Relaxed structures from a DFT study of the reaction Ga (adatom) + Si (top layer) → Ga (top layer) + Si (adatom) (an adatom's exchange into the top layer) on clean Si(001)-2×1, strained by −3.0% in its plane

They can include metastable forms and reference structures, such as a clean host or a free molecule. Learned potentials proposed many of the starting structures, and made any amorphous part.

A slab (GaH32Si112, net moment 1 μB), relaxed in r2SCAN+rVV10 with the first 64 atoms held:
145
Lattice="14.9135 0 0 0 14.9135 0 0 0 25" pbc="T T F"
H 1.864 0.753 6
H 5.593 0.753 6
H 9.321 0.753 6
H 13.049 0.753 6
H 1.864 2.975 6
H 5.593 2.975 6
H 9.321 2.975 6
H 13.049 2.975 6
H 1.864 4.482 6
H 5.593 4.482 6
H 9.321 4.482 6
H 13.049 4.482 6
H 1.864 6.704 6
H 5.593 6.704 6
H 9.321 6.704 6
H 13.049 6.704 6
H 1.864 8.21 6
H 5.593 8.21 6
H 9.321 8.21 6
H 13.049 8.21 6
H 1.864 10.432 6
H 5.593 10.432 6
H 9.321 10.432 6
H 13.049 10.432 6
H 1.864 11.938 6
H 5.593 11.938 6
H 9.321 11.938 6
H 13.049 11.938 6
H 1.864 14.16 6
H 5.593 14.16 6
H 9.321 14.16 6
H 13.049 14.16 6
Si 1.864 1.864 6.993
Si 5.593 1.864 6.993
Si 9.321 1.864 6.993
Si 13.049 1.864 6.993
Si 1.864 5.593 6.993
Si 5.593 5.593 6.993
Si 9.321 5.593 6.993
Si 13.049 5.593 6.993
Si 1.864 9.321 6.993
Si 5.593 9.321 6.993
Si 9.321 9.321 6.993
Si 13.049 9.321 6.993
Si 1.864 13.049 6.993
Si 5.593 13.049 6.993
Si 9.321 13.049 6.993
Si 13.049 13.049 6.993
Si 0 1.864 8.38
Si 3.728 1.864 8.38
Si 7.457 1.864 8.38
Si 11.185 1.864 8.38
Si 0 5.593 8.38
Si 3.728 5.593 8.38
Si 7.457 5.593 8.38
Si 11.185 5.593 8.38
Si 0 9.321 8.38
Si 3.728 9.321 8.38
Si 7.457 9.321 8.38
Si 11.185 9.321 8.38
Si 0 13.049 8.38
Si 3.728 13.049 8.38
Si 7.457 13.049 8.38
Si 11.185 13.049 8.38
Si 3.792 0.003 9.771
Si 7.439 0.005 9.772
Si 11.231 0.006 9.782
Si 3.741 3.722 9.754
Si 7.413 3.726 9.78
Si 11.193 3.723 9.778
Si 14.851 3.721 9.765
Si 3.786 7.463 9.761
Si 7.44 7.461 9.765
Si 11.241 7.462 9.769
Si 14.905 7.465 9.754
Si 3.745 11.187 9.764
Si 7.402 11.181 9.772
Si 11.213 11.182 9.762
Si 14.847 11.179 9.774
Si 14.897 14.908 9.759
Si 9.327 0.039 11.1
Si 1.842 3.726 11.058
Si 9.301 3.718 11.116
Si 1.889 7.458 11.062
Si 9.34 7.473 11.073
Si 1.839 11.187 11.064
Si 9.315 11.178 11.062
Si 1.887 14.909 11.061
Si 5.556 3.707 11.218
Si 13.023 3.695 11.238
Si 5.614 7.478 11.229
Si 13.09 7.47 11.218
Si 5.561 11.201 11.239
Si 13.084 14.888 11.233
Si 5.624 0.015 11.251
Si 13.014 11.159 11.26
Si 1.87 1.861 12.419
Si 1.875 5.59 12.421
Si 9.36 5.618 12.428
Si 1.854 9.321 12.424
Si 1.859 13.049 12.432
Si 9.31 13.052 12.4
Si 9.333 1.874 12.54
Si 9.302 9.326 12.458
Si 5.54 5.583 12.599
Si 13.117 5.597 12.598
Si 13.056 1.818 12.671
Si 5.606 1.876 12.696
Si 5.582 9.344 12.671
Si 13.026 9.291 12.708
Si 13.045 13.026 12.675
Si 5.587 13.066 12.672
Si 7.5 5.605 13.83
Si 11.202 5.621 13.872
Si 7.551 13.007 13.95
Si 11.072 13.078 13.944
Si 11.158 1.605 14.023
Si 3.641 1.75 13.972
Si 0.094 1.967 13.962
Si 0.101 5.463 13.964
Si 3.646 5.712 13.971
Si 3.633 9.211 13.97
Si 11.062 9.191 14.047
Si 0.082 9.426 13.983
Si 7.537 9.538 13.968
Si 0.081 12.921 13.984
Si 3.64 13.174 13.981
Si 7.504 2.046 14.101
Si 8.477 0.06 14.746
Si 2.735 3.732 14.712
Si 1 7.444 14.715
Si 2.735 11.192 14.723
Si 10.108 11.151 14.738
Si 0.994 14.903 14.72
Ga 10.417 3.648 14.822
Si 7.939 7.517 15.026
Si 10.471 7.288 15.294
Si 8.092 3.959 15.39
Si 3.196 0.007 15.515
Si 0.53 3.716 15.502
Si 3.205 7.46 15.507
Si 0.532 11.175 15.517
Si 7.914 11.268 15.536
Si 10.673 14.784 15.53
Si 8.853 6.208 16.672
